Relaxed structures: Hg0.6875Cd0.3125Te/Hg0.375Cd0.625Se0.5625Te0.4375 on CdTe(001)

Each layer is strained to the substrate's lattice, and an alloy is one quasirandom cell.

A superlattice of the two layers (Cd21Hg27Se14Te34), relaxed in r2SCAN:
96
Lattice="9.232 0 0 0 9.232 0 0 0 37.5265" pbc="T T T"
Cd 4.617 0.146 0.731
Hg 9.219 0.068 0.797
Hg 0.022 4.547 0.816
Hg 4.597 4.535 0.825
Te 2.324 0.038 2.398
Te 6.901 0.039 2.413
Te 6.927 4.578 2.43
Te 2.31 4.577 2.463
Hg 2.317 6.948 4.012
Hg 6.919 6.929 4.009
Hg 2.31 2.281 4.116
Hg 6.928 2.302 4.112
Te 0.002 2.303 5.736
Te 4.62 2.304 5.739
Te 0.002 6.931 5.656
Te 4.619 6.925 5.675
Hg 0.007 4.645 7.33
Cd 4.618 4.635 7.335
Hg 0.003 9.204 7.343
Hg 4.619 9.207 7.349
Te 2.315 4.625 8.975
Te 6.924 4.624 8.971
Te 2.309 9.219 8.984
Te 6.929 9.226 8.984
Hg 2.31 2.308 10.616
Cd 6.93 2.314 10.6
Cd 2.314 6.916 10.627
Cd 6.925 6.92 10.615
Te 4.63 2.301 12.248
Te 9.228 2.302 12.247
Te 4.624 6.933 12.247
Te 9.231 6.929 12.237
Cd 4.619 -0.001 13.895
Hg 4.639 4.616 13.885
Hg 9.215 4.62 13.876
Hg 0.001 9.227 13.901
Te 2.309 4.628 15.483
Te 6.93 4.628 15.539
Te 2.313 9.216 15.529
Te 6.924 9.218 15.537
Hg 2.311 2.329 17.115
Hg 6.935 2.303 17.161
Hg 2.317 6.897 17.169
Hg 6.927 6.927 17.214
Te 0.024 2.337 18.773
Te 4.604 2.322 18.769
Te 0.022 6.893 18.83
Te 4.604 6.908 18.831
Hg 0.041 0.024 20.378
Cd 4.519 0.029 20.394
Cd 0.01 4.587 20.486
Cd 4.613 4.584 20.455
Se 2.303 0.034 21.873
Te 6.902 0.043 21.927
Se 2.32 4.586 21.858
Se 6.918 4.552 21.862
Hg 2.344 2.313 23.334
Cd 6.919 6.795 23.286
Hg 2.34 6.927 23.258
Cd 6.906 2.419 23.489
Se 0.032 2.353 24.785
Te 0.024 6.9 24.846
Se 4.594 2.337 24.868
Te 4.612 6.882 24.895
Hg 0.003 0.125 26.28
Hg 4.612 0.08 26.382
Hg 0.053 4.517 26.384
Cd 4.49 4.496 26.437
Se 2.279 4.564 27.928
Te 6.918 4.569 27.937
Te 2.275 0.041 27.956
Te 6.958 0.05 27.96
Cd 2.207 6.805 29.376
Cd 2.29 2.417 29.505
Cd 7.034 6.914 29.505
Cd 6.943 2.322 29.635
Se 4.577 2.355 30.925
Te 4.579 6.887 30.94
Se 0.042 2.355 30.954
Se 0.045 6.878 30.96
Hg 0.078 0.013 32.345
Cd 4.48 0.11 32.343
Cd 0.019 4.601 32.404
Cd 4.608 4.514 32.487
Te 6.908 0.055 33.815
Se 6.95 4.542 33.815
Se 2.293 4.57 33.837
Se 2.297 0.048 33.855
Cd 6.921 6.814 35.182
Hg 2.33 6.914 35.197
Hg 2.272 2.326 35.34
Cd 6.959 2.399 35.415
Se 0.008 2.32 36.82
Se 4.615 2.345 36.757
Te 0.004 6.91 36.787
Te 4.629 6.922 36.812
